Relaxed structures from a DFT study of these cases:
- W in place of one Mo atom 0.1 Å below the Mo/Si-terminated tetragonal MoSi2(110) surface
- W in place of one Mo atom 2.3 Å below the Mo/Si-terminated tetragonal MoSi2(110) surface
- W in place of one Mo atom 4.6 Å below the Mo/Si-terminated tetragonal MoSi2(110) surface

They can include metastable forms, forms that only their symmetry keeps from distorting, and reference structures, such as a clean host or a free molecule. Many lattices were held, and may come from another functional. Learned potentials proposed many of the starting structures, and made any amorphous part.

A slab (17 Mo, 36 Si and 1 W atoms), relaxed in rev-vdW-DF2 with the first 18 atoms held:
54
Lattice="7.8727 0 0 -3.9298 6.8142 0 0 0 24.9" pbc="T T F"
Si -0.647 1.121 5.5
Mo 1.969 1.136 5.5
Si 4.585 1.15 5.5
Mo -1.965 3.407 5.5
Si 0.651 3.421 5.5
Si 3.292 3.393 5.5
Si -3.283 5.693 5.5
Si -0.642 5.664 5.5
Mo 1.974 5.678 5.5
Mo 0 0 7.773
Si 2.616 0.014 7.773
Si -1.318 2.286 7.773
Si 1.322 2.257 7.773
Mo 3.938 2.271 7.773
Si -2.612 4.529 7.773
Mo 0.004 4.543 7.773
Si 2.62 4.557 7.773
Si 1.327 6.8 7.773
Si -0.649 1.125 10.05
Mo 1.97 1.136 10.037
Si 4.588 1.146 10.048
Mo -1.965 3.407 10.037
Si 0.653 3.418 10.05
Si 3.29 3.396 10.048
Si -3.281 5.689 10.05
Si -0.645 5.668 10.05
Mo 1.974 5.678 10.036
Mo 0 0 12.307
Si 2.619 0.007 12.323
Si -1.313 2.279 12.323
Si 1.318 2.263 12.323
Mo 3.939 2.271 12.306
Si -2.615 4.536 12.323
Mo 0.005 4.543 12.307
Si 2.624 4.551 12.319
Si 1.324 6.806 12.318
Si -0.645 1.119 14.616
Mo 1.967 1.134 14.561
Si 4.585 1.15 14.601
Mo -1.962 3.408 14.56
Si 0.65 3.423 14.616
Si 3.292 3.392 14.601
Si -3.284 5.694 14.616
Si -0.641 5.662 14.616
Mo 1.974 5.678 14.557
W 3.938 2.271 16.755
Mo 0.007 4.544 16.77
Mo 3.94 6.812 16.77
Si 2.608 0.039 16.881
Si 1.341 2.237 16.881
Si 6.537 2.304 16.881
Si 5.269 4.503 16.881
Si 2.612 4.571 16.869
Si 1.335 6.785 16.869

A slab (17 Mo, 36 Si and 1 W atoms), relaxed in rev-vdW-DF2 with the first 18 atoms held:
54
Lattice="7.8727 0 0 -3.9298 6.8142 0 0 0 24.9" pbc="T T F"
Si -0.647 1.121 5.5
Mo 1.969 1.136 5.5
Si 4.585 1.15 5.5
Mo -1.965 3.407 5.5
Si 0.651 3.421 5.5
Si 3.292 3.393 5.5
Si -3.283 5.693 5.5
Si -0.642 5.664 5.5
Mo 1.974 5.678 5.5
Mo 0 0 7.773
Si 2.616 0.014 7.773
Si -1.318 2.286 7.773
Si 1.322 2.257 7.773
Mo 3.938 2.271 7.773
Si -2.612 4.529 7.773
Mo 0.004 4.543 7.773
Si 2.62 4.557 7.773
Si 1.327 6.8 7.773
Si -0.648 1.124 10.048
Mo 1.969 1.136 10.038
Si 4.587 1.146 10.049
Mo -1.965 3.407 10.039
Si 0.654 3.418 10.049
Si 3.289 3.396 10.049
Si -3.281 5.689 10.048
Si -0.644 5.668 10.049
Mo 1.974 5.678 10.038
Mo 0 0 12.308
Si 2.62 0.007 12.321
Si -1.313 2.277 12.319
Si 1.319 2.263 12.321
Mo 3.939 2.271 12.308
Si -2.616 4.537 12.319
Mo 0.004 4.542 12.308
Si 2.624 4.55 12.321
Si 1.324 6.806 12.321
Si -0.645 1.119 14.614
Mo 1.972 1.137 14.56
Si 4.583 1.148 14.613
W -1.965 3.407 14.568
Si 0.653 3.423 14.613
Si 3.29 3.39 14.613
Si -3.284 5.694 14.614
Si -0.64 5.665 14.613
Mo 1.971 5.676 14.56
Mo 0 -0.001 16.767
Mo 3.935 2.269 16.768
Mo 0.008 4.544 16.768
Si 2.605 0.031 16.867
Si 1.332 2.238 16.867
Si -1.329 2.304 16.883
Si -2.601 4.509 16.883
Si 2.611 4.575 16.867
Si 1.338 6.781 16.867

A slab (17 Mo, 36 Si and 1 W atoms), relaxed in rev-vdW-DF2 with the first 18 atoms held:
54
Lattice="7.8727 0 0 -3.9298 6.8142 0 0 0 24.9" pbc="T T F"
Si -0.647 1.121 5.5
Mo 1.969 1.136 5.5
Si 4.585 1.15 5.5
Mo -1.965 3.407 5.5
Si 0.651 3.421 5.5
Si 3.292 3.393 5.5
Si -3.283 5.693 5.5
Si -0.642 5.664 5.5
Mo 1.974 5.678 5.5
Mo 0 0 7.773
Si 2.616 0.014 7.773
Si -1.318 2.286 7.773
Si 1.322 2.257 7.773
Mo 3.938 2.271 7.773
Si -2.612 4.529 7.773
Mo 0.004 4.543 7.773
Si 2.62 4.557 7.773
Si 1.327 6.8 7.773
Mo 1.969 1.136 10.04
Si 4.589 1.145 10.047
Mo -1.964 3.408 10.04
Si 3.289 3.399 10.047
Mo 1.974 5.679 10.039
Si -0.648 1.126 10.051
Si 0.654 3.418 10.051
Si -3.28 5.69 10.051
Si -0.644 5.669 10.051
Mo 0.003 0.002 12.313
Si 2.619 0.006 12.328
Si -1.31 2.28 12.328
Si 1.316 2.266 12.327
W 3.939 2.273 12.314
Si -2.613 4.54 12.327
Mo 0.003 4.543 12.313
Si 2.625 4.553 12.327
Si 1.324 6.807 12.327
Si -0.646 1.121 14.623
Mo 1.968 1.137 14.571
Si 4.584 1.153 14.626
Mo -1.964 3.409 14.571
Si 0.65 3.426 14.623
Si 3.293 3.393 14.625
Si -3.285 5.697 14.623
Si -0.64 5.664 14.623
Mo 1.974 5.68 14.571
Mo -0.001 0.002 16.778
Mo 3.938 2.273 16.777
Mo 0.004 4.545 16.778
Si 2.604 0.035 16.881
Si 1.332 2.241 16.882
Si -1.329 2.306 16.881
Si -2.601 4.512 16.882
Si 2.609 4.577 16.883
Si 1.337 6.783 16.884
